Relaxed structures from a DFT study of SiH3(NMe2) adsorbed on bare α-MoO3(010)

They can include metastable forms and reference structures, such as a clean host or a free molecule. Learned potentials proposed many of the starting structures, and made any amorphous part.

A slab (C2H9Mo18NO54Si), relaxed in r2SCAN+rVV10 with the first 27 atoms held:
85
Lattice="11.0355 0 0 0 11.7096 0 0 0 27" pbc="T T F"
O 2.753 3.767 5
O 6.432 3.767 5
O 10.111 3.767 5
O 2.753 7.671 5
O 6.432 7.671 5
O 10.111 7.671 5
O 2.753 11.574 5
O 6.432 11.574 5
O 10.111 11.574 5
Mo 2.754 3.602 6.657
Mo 6.432 3.602 6.657
Mo 10.111 3.602 6.657
Mo 2.754 7.505 6.657
Mo 6.432 7.505 6.657
Mo 10.111 7.505 6.657
Mo 2.754 11.409 6.657
Mo 6.432 11.409 6.657
Mo 10.111 11.409 6.657
O 2.754 1.868 6.876
O 6.432 1.868 6.876
O 10.111 1.868 6.876
O 2.754 5.771 6.876
O 6.432 5.771 6.876
O 10.111 5.771 6.876
O 2.754 9.674 6.876
O 6.432 9.674 6.876
O 10.111 9.674 6.876
O 0.912 3.897 7.201
O 4.592 3.898 7.191
O 8.274 3.895 7.198
O 0.915 7.801 7.191
O 4.593 7.801 7.194
O 8.271 7.801 7.192
O 0.914 11.708 7.199
O 4.592 11.705 7.191
O 8.273 11.707 7.197
O 10.109 0.002 9.031
O 2.754 3.904 9.022
O 6.431 3.902 9.016
O 2.755 7.804 9.029
O 6.433 7.803 9.029
O 10.111 7.803 9.023
O 2.754 11.706 9.026
O 6.43 11.708 9.014
O 10.113 3.897 9.057
O 4.591 2.023 9.34
O 0.914 5.932 9.338
O 8.275 5.925 9.337
O 0.913 9.828 9.325
O 4.594 9.83 9.346
O 8.272 9.827 9.335
O 0.925 2.023 9.373
O 8.265 2.023 9.373
O 4.593 5.926 9.35
Mo 0.915 0.28 9.563
Mo 4.594 0.283 9.563
Mo 8.267 0.28 9.562
Mo 0.919 4.195 9.569
Mo 4.593 4.186 9.563
Mo 8.263 4.188 9.573
Mo 0.915 8.093 9.561
Mo 4.594 8.091 9.568
Mo 8.273 8.089 9.562
O 0.918 0.074 11.221
O 4.606 0.128 11.224
O 8.234 0.089 11.223
O 4.599 4.019 11.223
O 0.948 4.056 11.234
O 8.193 4.055 11.236
O 0.909 7.945 11.223
O 4.595 7.934 11.228
O 8.281 7.936 11.224
H 10.178 2.165 11.621
Si 10.322 2.214 13.103
H 9.167 10.705 13.444
H 7.281 0.692 13.468
H 0.69 1.909 13.455
H 9.902 3.557 13.562
N 9.315 1.051 13.89
H 10.788 11.272 13.892
H 7.673 2.349 13.97
C 7.912 1.297 14.133
C 9.724 11.39 14.097
H 9.532 11.087 15.134
H 7.65 1.037 15.165

A slab (C2H9Mo18NO54Si), relaxed in r2SCAN+rVV10 with the first 27 atoms held:
85
Lattice="11.0355 0 0 0 11.7096 0 0 0 27" pbc="T T F"
O 2.753 3.767 5
O 6.432 3.767 5
O 10.111 3.767 5
O 2.753 7.671 5
O 6.432 7.671 5
O 10.111 7.671 5
O 2.753 11.574 5
O 6.432 11.574 5
O 10.111 11.574 5
Mo 2.754 3.602 6.657
Mo 6.432 3.602 6.657
Mo 10.111 3.602 6.657
Mo 2.754 7.505 6.657
Mo 6.432 7.505 6.657
Mo 10.111 7.505 6.657
Mo 2.754 11.409 6.657
Mo 6.432 11.409 6.657
Mo 10.111 11.409 6.657
O 2.754 1.868 6.876
O 6.432 1.868 6.876
O 10.111 1.868 6.876
O 2.754 5.771 6.876
O 6.432 5.771 6.876
O 10.111 5.771 6.876
O 2.754 9.674 6.876
O 6.432 9.674 6.876
O 10.111 9.674 6.876
O 0.914 3.897 7.195
O 4.593 3.898 7.193
O 8.273 3.896 7.197
O 0.915 7.803 7.192
O 4.593 7.802 7.194
O 8.271 7.802 7.193
O 0.912 11.706 7.199
O 4.592 11.705 7.189
O 8.274 11.706 7.199
O 2.755 3.904 9.029
O 6.436 3.9 9.018
O 10.112 3.894 9.041
O 2.754 7.804 9.028
O 6.434 7.802 9.026
O 10.111 7.807 9.023
O 2.753 11.707 9.024
O 6.426 11.708 9.007
O 10.109 0 9.052
O 4.593 2.024 9.341
O 0.911 5.932 9.327
O 4.595 5.924 9.348
O 8.281 5.926 9.336
O 0.915 9.832 9.349
O 4.593 9.829 9.348
O 8.272 9.827 9.339
O 0.921 2.027 9.361
O 8.271 2.018 9.371
Mo 0.917 0.287 9.572
Mo 4.592 0.283 9.562
Mo 8.259 0.277 9.566
Mo 0.917 4.197 9.565
Mo 4.596 4.183 9.565
Mo 8.269 4.189 9.565
Mo 0.915 8.092 9.563
Mo 4.594 8.088 9.567
Mo 8.272 8.089 9.562
O 0.949 0.116 11.233
O 4.608 0.129 11.223
O 8.182 0.093 11.225
O 4.609 4.02 11.226
O 0.931 4.064 11.229
O 8.224 4.05 11.229
O 0.911 7.923 11.223
O 4.596 7.927 11.227
O 8.272 7.927 11.223
H 10.163 2.046 11.694
H 6.883 2.874 13.106
Si 10.125 1.88 13.174
H 9.919 0.445 13.473
H 7.43 1.248 13.565
H 0.357 2.397 13.736
H 8.422 4.82 13.662
C 7.466 2.301 13.841
N 8.833 2.767 13.904
C 8.97 4.142 14.328
H 10.018 4.438 14.335
H 6.977 2.424 14.815
H 8.564 4.27 15.339

A slab (C2H9Mo18NO54Si), relaxed in r2SCAN+rVV10 with the first 27 atoms held:
85
Lattice="11.0355 0 0 0 11.7096 0 0 0 27" pbc="T T F"
O 2.753 3.767 5
O 6.432 3.767 5
O 10.111 3.767 5
O 2.753 7.671 5
O 6.432 7.671 5
O 10.111 7.671 5
O 2.753 11.574 5
O 6.432 11.574 5
O 10.111 11.574 5
Mo 2.754 3.602 6.657
Mo 6.432 3.602 6.657
Mo 10.111 3.602 6.657
Mo 2.754 7.505 6.657
Mo 6.432 7.505 6.657
Mo 10.111 7.505 6.657
Mo 2.754 11.409 6.657
Mo 6.432 11.409 6.657
Mo 10.111 11.409 6.657
O 2.754 1.868 6.876
O 6.432 1.868 6.876
O 10.111 1.868 6.876
O 2.754 5.771 6.876
O 6.432 5.771 6.876
O 10.111 5.771 6.876
O 2.754 9.674 6.876
O 6.432 9.674 6.876
O 10.111 9.674 6.876
O 0.913 3.896 7.201
O 4.592 3.898 7.192
O 8.274 3.895 7.198
O 0.915 7.801 7.192
O 4.593 7.801 7.195
O 8.271 7.801 7.192
O 0.914 11.708 7.2
O 4.592 11.705 7.19
O 8.273 11.707 7.198
O 10.11 0.001 9.031
O 2.753 3.903 9.025
O 6.431 3.901 9.02
O 2.755 7.803 9.03
O 6.433 7.803 9.03
O 10.111 7.802 9.023
O 2.755 11.706 9.023
O 6.431 11.707 9.015
O 10.113 3.897 9.053
O 4.592 2.022 9.341
O 0.913 5.931 9.341
O 8.275 5.926 9.337
O 0.913 9.827 9.322
O 4.594 9.83 9.345
O 8.273 9.826 9.333
O 0.924 2.022 9.374
O 8.267 2.022 9.376
O 4.593 5.926 9.351
Mo 0.917 0.279 9.56
Mo 4.594 0.283 9.562
Mo 8.268 0.279 9.562
Mo 0.918 4.195 9.57
Mo 4.593 4.186 9.565
Mo 8.265 4.188 9.574
Mo 0.915 8.093 9.561
Mo 4.594 8.09 9.568
Mo 8.273 8.088 9.562
O 0.925 0.07 11.218
O 4.603 0.126 11.223
O 8.235 0.085 11.223
O 4.597 4.02 11.225
O 0.938 4.054 11.235
O 8.208 4.056 11.236
O 0.907 7.949 11.224
O 4.594 7.934 11.228
O 8.283 7.937 11.225
H 10.17 2.136 11.659
Si 10.351 2.111 13.139
H 9.444 10.52 13.271
H 0.751 1.912 13.435
H 7.438 0.357 13.578
H 9.833 3.385 13.684
H 0.002 11.16 13.714
N 9.469 0.828 13.889
C 9.978 11.185 13.962
C 8.074 0.956 14.243
H 7.756 1.996 14.177
H 9.846 10.784 14.975
H 7.907 0.606 15.268

A slab (C2H9Mo18NO54Si), relaxed in r2SCAN+rVV10 with the first 27 atoms held:
85
Lattice="11.0355 0 0 0 11.7096 0 0 0 27" pbc="T T F"
O 2.753 3.767 5
O 6.432 3.767 5
O 10.111 3.767 5
O 2.753 7.671 5
O 6.432 7.671 5
O 10.111 7.671 5
O 2.753 11.574 5
O 6.432 11.574 5
O 10.111 11.574 5
Mo 2.754 3.602 6.657
Mo 6.432 3.602 6.657
Mo 10.111 3.602 6.657
Mo 2.754 7.505 6.657
Mo 6.432 7.505 6.657
Mo 10.111 7.505 6.657
Mo 2.754 11.409 6.657
Mo 6.432 11.409 6.657
Mo 10.111 11.409 6.657
O 2.754 1.868 6.876
O 6.432 1.868 6.876
O 10.111 1.868 6.876
O 2.754 5.771 6.876
O 6.432 5.771 6.876
O 10.111 5.771 6.876
O 2.754 9.674 6.876
O 6.432 9.674 6.876
O 10.111 9.674 6.876
O 0.912 3.895 7.198
O 4.594 3.898 7.191
O 8.273 3.896 7.2
O 0.915 7.801 7.193
O 4.593 7.801 7.194
O 8.271 7.801 7.191
O 0.913 11.707 7.198
O 4.594 11.705 7.19
O 8.273 11.708 7.199
O 10.112 0.002 9.031
O 2.755 3.902 9.018
O 6.432 3.904 9.024
O 2.753 7.803 9.03
O 6.431 7.804 9.029
O 10.11 7.803 9.023
O 2.756 11.708 9.015
O 6.431 11.706 9.024
O 10.108 3.897 9.055
O 4.595 2.023 9.34
O 0.911 5.926 9.337
O 8.273 5.932 9.338
O 0.914 9.826 9.334
O 4.592 9.83 9.345
O 8.273 9.828 9.322
O 0.92 2.022 9.375
O 8.261 2.023 9.374
O 4.593 5.926 9.35
Mo 0.919 0.279 9.562
Mo 4.592 0.283 9.562
Mo 8.27 0.28 9.561
Mo 0.922 4.189 9.574
Mo 4.593 4.186 9.564
Mo 8.268 4.196 9.569
Mo 0.913 8.088 9.562
Mo 4.592 8.09 9.568
Mo 8.271 8.093 9.56
O 0.95 0.087 11.223
O 4.582 0.127 11.224
O 8.264 0.071 11.219
O 4.589 4.02 11.224
O 0.985 4.056 11.236
O 8.245 4.056 11.234
O 0.904 7.937 11.224
O 4.592 7.934 11.228
O 8.278 7.947 11.223
H 10.049 2.151 11.64
Si 9.875 2.156 13.12
H 10.866 10.589 13.339
H 8.448 1.921 13.431
H 1.797 0.483 13.547
H 10.359 3.457 13.633
H 9.26 11.207 13.771
N 10.798 0.914 13.89
C 10.321 11.264 14.011
H 1.454 2.129 14.112
C 1.161 1.084 14.21
H 10.468 10.899 15.035
H 1.359 0.763 15.24

A slab (C2H9Mo18NO54Si), relaxed in r2SCAN+rVV10 with the first 27 atoms held:
85
Lattice="11.0355 0 0 0 11.7096 0 0 0 27" pbc="T T F"
O 2.753 3.767 5
O 6.432 3.767 5
O 10.111 3.767 5
O 2.753 7.671 5
O 6.432 7.671 5
O 10.111 7.671 5
O 2.753 11.574 5
O 6.432 11.574 5
O 10.111 11.574 5
Mo 2.754 3.602 6.657
Mo 6.432 3.602 6.657
Mo 10.111 3.602 6.657
Mo 2.754 7.505 6.657
Mo 6.432 7.505 6.657
Mo 10.111 7.505 6.657
Mo 2.754 11.409 6.657
Mo 6.432 11.409 6.657
Mo 10.111 11.409 6.657
O 2.754 1.868 6.876
O 6.432 1.868 6.876
O 10.111 1.868 6.876
O 2.754 5.771 6.876
O 6.432 5.771 6.876
O 10.111 5.771 6.876
O 2.754 9.674 6.876
O 6.432 9.674 6.876
O 10.111 9.674 6.876
O 0.912 3.894 7.191
O 4.594 3.894 7.187
O 8.272 3.903 7.187
O 0.906 7.791 7.183
O 4.603 7.788 7.165
O 0.91 11.699 7.194
O 4.595 11.694 7.185
O 8.272 11.689 7.206
O 8.274 7.822 7.287
O 2.743 0.022 9.035
O 6.469 0.006 9.018
O 10.078 0.005 9.002
O 2.745 3.921 9.031
O 6.446 3.943 9.02
O 10.098 3.942 9.023
O 2.753 7.836 9.014
O 6.444 7.786 8.985
O 10.114 7.789 8.972
O 0.889 9.801 9.321
O 0.885 1.99 9.411
O 4.615 1.977 9.378
O 8.274 2.053 9.389
O 0.911 5.923 9.37
O 4.596 5.909 9.378
O 8.278 5.941 9.379
Mo 8.273 8.015 9.41
O 4.613 9.812 9.351
Mo 0.929 8.024 9.531
O 8.279 9.747 9.508
Mo 0.908 0.212 9.575
Mo 4.591 0.19 9.591
Mo 8.27 0.301 9.566
Mo 0.912 4.136 9.588
Mo 4.589 4.115 9.587
Mo 8.267 4.158 9.586
Mo 4.595 8.012 9.582
O 0.875 0.017 11.24
O 8.285 0.117 11.236
O 0.901 7.934 11.231
O 4.606 7.917 11.249
O 4.59 0.068 11.255
O 0.9 4.036 11.257
O 4.592 4 11.252
O 8.258 4.069 11.262
O 8.345 7.782 11.317
H 9.965 5.955 12.259
H 10.92 8.444 12.493
H 9.078 10.004 12.511
Si 9.049 7.065 12.564
N 10.196 8.359 13.238
C 9.554 9.688 13.436
H 8.117 6.822 13.682
H 10.317 10.414 13.713
H 0.381 6.944 14.217
H 8.807 9.607 14.225
C 10.909 7.88 14.45
H 0.609 8.624 14.749
H 10.191 7.727 15.254

A slab (C2H9Mo18NO54Si), relaxed in r2SCAN+rVV10 with the first 27 atoms held:
85
Lattice="11.0355 0 0 0 11.7096 0 0 0 27" pbc="T T F"
O 2.753 3.767 5
O 6.432 3.767 5
O 10.111 3.767 5
O 2.753 7.671 5
O 6.432 7.671 5
O 10.111 7.671 5
O 2.753 11.574 5
O 6.432 11.574 5
O 10.111 11.574 5
Mo 2.754 3.602 6.657
Mo 6.432 3.602 6.657
Mo 10.111 3.602 6.657
Mo 2.754 7.505 6.657
Mo 6.432 7.505 6.657
Mo 10.111 7.505 6.657
Mo 2.754 11.409 6.657
Mo 6.432 11.409 6.657
Mo 10.111 11.409 6.657
O 2.754 1.868 6.876
O 6.432 1.868 6.876
O 10.111 1.868 6.876
O 2.754 5.771 6.876
O 6.432 5.771 6.876
O 10.111 5.771 6.876
O 2.754 9.674 6.876
O 6.432 9.674 6.876
O 10.111 9.674 6.876
O 0.915 3.849 7.224
O 4.587 3.888 7.187
O 8.277 3.888 7.188
O 0.915 7.806 7.205
O 4.587 7.801 7.174
O 8.277 7.801 7.173
O 4.579 11.693 7.175
O 8.285 11.693 7.175
O 0.915 0 7.3
O 2.753 3.868 9.046
O 6.433 3.88 9.011
O 10.111 3.87 9.045
O 2.776 7.797 9.026
O 6.432 7.825 8.996
O 10.089 7.798 9.023
O 2.732 11.708 9.012
O 6.432 11.707 9.029
O 10.13 11.705 9.003
O 0.917 5.844 9.278
O 8.272 9.823 9.348
O 4.6 1.967 9.355
O 8.266 1.966 9.356
O 4.61 5.893 9.368
O 8.254 5.894 9.37
O 0.918 9.753 9.42
O 4.591 9.824 9.353
Mo 0.915 11.512 9.468
Mo 4.598 0.209 9.584
Mo 8.267 0.207 9.578
Mo 0.915 3.988 9.638
Mo 4.593 4.131 9.575
Mo 8.273 4.131 9.574
Mo 0.915 7.681 9.574
Mo 4.591 8.043 9.569
Mo 8.275 8.042 9.568
O 0.911 1.943 9.945
O 8.323 0.075 11.246
O 4.585 3.974 11.238
O 8.281 3.973 11.238
O 0.907 7.76 11.237
O 4.583 7.904 11.232
O 8.289 7.91 11.232
O 4.545 0.084 11.251
O 0.905 4.226 11.294
O 0.878 11.643 11.286
Si 0.82 1.596 11.692
H 10.506 2.157 11.904
H 2.135 2.148 12.07
H 10.589 10.925 13.265
H 9.63 0.671 13.564
N 0.669 0.964 13.63
H 1.505 0.414 13.818
C 10.517 0.117 13.868
H 1.577 2.73 14.33
H 10.841 2.763 14.259
C 0.673 2.15 14.507
H 10.438 11.563 14.924
H 0.618 1.86 15.557

A slab (C2H9Mo18NO54Si), relaxed in r2SCAN+rVV10 with the first 27 atoms held:
85
Lattice="11.0355 0 0 0 11.7096 0 0 0 27" pbc="T T F"
O 2.753 3.767 5
O 6.432 3.767 5
O 10.111 3.767 5
O 2.753 7.671 5
O 6.432 7.671 5
O 10.111 7.671 5
O 2.753 11.574 5
O 6.432 11.574 5
O 10.111 11.574 5
Mo 2.754 3.602 6.657
Mo 6.432 3.602 6.657
Mo 10.111 3.602 6.657
Mo 2.754 7.505 6.657
Mo 6.432 7.505 6.657
Mo 10.111 7.505 6.657
Mo 2.754 11.409 6.657
Mo 6.432 11.409 6.657
Mo 10.111 11.409 6.657
O 2.754 1.868 6.876
O 6.432 1.868 6.876
O 10.111 1.868 6.876
O 2.754 5.771 6.876
O 6.432 5.771 6.876
O 10.111 5.771 6.876
O 2.754 9.674 6.876
O 6.432 9.674 6.876
O 10.111 9.674 6.876
O 0.912 3.896 7.202
O 4.592 3.897 7.19
O 8.274 3.895 7.2
O 0.915 7.801 7.191
O 4.593 7.801 7.194
O 8.271 7.8 7.192
O 0.914 11.708 7.199
O 4.592 11.704 7.191
O 8.273 11.707 7.197
O 6.431 0 9.014
O 10.11 0.003 9.027
O 2.754 3.904 9.021
O 6.431 3.904 9.014
O 2.755 7.806 9.028
O 6.433 7.805 9.028
O 10.111 7.805 9.022
O 2.754 11.708 9.028
O 10.113 3.899 9.055
O 4.592 2.02 9.342
O 0.914 5.93 9.34
O 8.275 5.924 9.344
O 0.913 9.827 9.328
O 4.594 9.829 9.349
O 8.273 9.826 9.335
O 0.922 2.02 9.377
O 8.268 2.02 9.371
O 4.593 5.924 9.352
Mo 0.915 0.275 9.564
Mo 4.595 0.278 9.565
Mo 8.268 0.274 9.56
Mo 0.919 4.192 9.568
Mo 4.593 4.181 9.565
Mo 8.263 4.184 9.572
Mo 0.915 8.089 9.561
Mo 4.594 8.086 9.569
Mo 8.273 8.085 9.563
O 0.91 0.072 11.224
O 4.61 0.128 11.227
O 8.242 0.089 11.223
O 4.6 4.016 11.225
O 8.195 4.045 11.235
O 0.949 4.054 11.235
O 0.908 7.942 11.224
O 4.595 7.931 11.23
O 8.281 7.937 11.226
H 10.182 2.174 11.604
Si 10.349 2.261 13.078
H 0.705 1.926 13.445
H 7.28 0.782 13.45
H 9.947 3.61 13.531
H 9.131 10.773 13.466
N 9.311 1.118 13.879
H 7.692 2.445 13.916
H 10.762 11.319 13.907
C 7.912 1.394 14.106
C 9.7 11.456 14.11
H 7.641 1.159 15.142
H 9.5 11.174 15.15

A slab (C2H9Mo18NO54Si), relaxed in r2SCAN+rVV10 with the first 27 atoms held:
85
Lattice="11.0355 0 0 0 11.7096 0 0 0 27" pbc="T T F"
O 2.753 3.767 5
O 6.432 3.767 5
O 10.111 3.767 5
O 2.753 7.671 5
O 6.432 7.671 5
O 10.111 7.671 5
O 2.753 11.574 5
O 6.432 11.574 5
O 10.111 11.574 5
Mo 2.754 3.602 6.657
Mo 6.432 3.602 6.657
Mo 10.111 3.602 6.657
Mo 2.754 7.505 6.657
Mo 6.432 7.505 6.657
Mo 10.111 7.505 6.657
Mo 2.754 11.409 6.657
Mo 6.432 11.409 6.657
Mo 10.111 11.409 6.657
O 2.754 1.868 6.876
O 6.432 1.868 6.876
O 10.111 1.868 6.876
O 2.754 5.771 6.876
O 6.432 5.771 6.876
O 10.111 5.771 6.876
O 2.754 9.674 6.876
O 6.432 9.674 6.876
O 10.111 9.674 6.876
O 0.912 3.895 7.2
O 4.594 3.898 7.19
O 8.274 3.896 7.202
O 0.915 7.801 7.193
O 4.593 7.801 7.194
O 8.271 7.801 7.191
O 0.914 11.707 7.198
O 4.594 11.705 7.191
O 8.272 11.707 7.199
O 2.755 0.001 9.015
O 10.112 0.004 9.028
O 2.756 3.904 9.013
O 6.432 3.905 9.02
O 2.753 7.805 9.028
O 6.432 7.806 9.027
O 10.11 7.805 9.022
O 6.432 11.708 9.028
O 10.109 3.9 9.056
O 4.595 2.021 9.341
O 0.911 5.924 9.344
O 8.272 5.93 9.339
O 0.913 9.826 9.336
O 4.592 9.829 9.35
O 8.273 9.828 9.328
O 0.919 2.02 9.371
O 8.264 2.02 9.376
O 4.593 5.924 9.352
Mo 0.918 0.275 9.56
Mo 4.592 0.279 9.565
Mo 8.271 0.276 9.564
Mo 0.924 4.184 9.571
Mo 4.593 4.181 9.564
Mo 8.266 4.192 9.567
Mo 0.913 8.086 9.563
Mo 4.592 8.087 9.569
Mo 8.271 8.09 9.561
O 0.944 0.09 11.224
O 4.576 0.129 11.227
O 8.276 0.076 11.224
O 0.994 4.045 11.235
O 4.586 4.016 11.224
O 8.235 4.054 11.234
O 0.906 7.937 11.226
O 4.591 7.931 11.23
O 8.278 7.942 11.223
H 10.039 2.181 11.6
Si 9.88 2.284 13.073
H 1.932 0.85 13.426
H 8.496 1.932 13.454
H 10.264 3.644 13.508
H 0.105 10.817 13.499
N 10.939 1.166 13.88
H 1.507 2.512 13.88
H 9.508 11.35 13.948
C 1.302 1.461 14.084
C 10.57 11.503 14.137
H 1.592 1.24 15.119
H 10.784 11.24 15.18
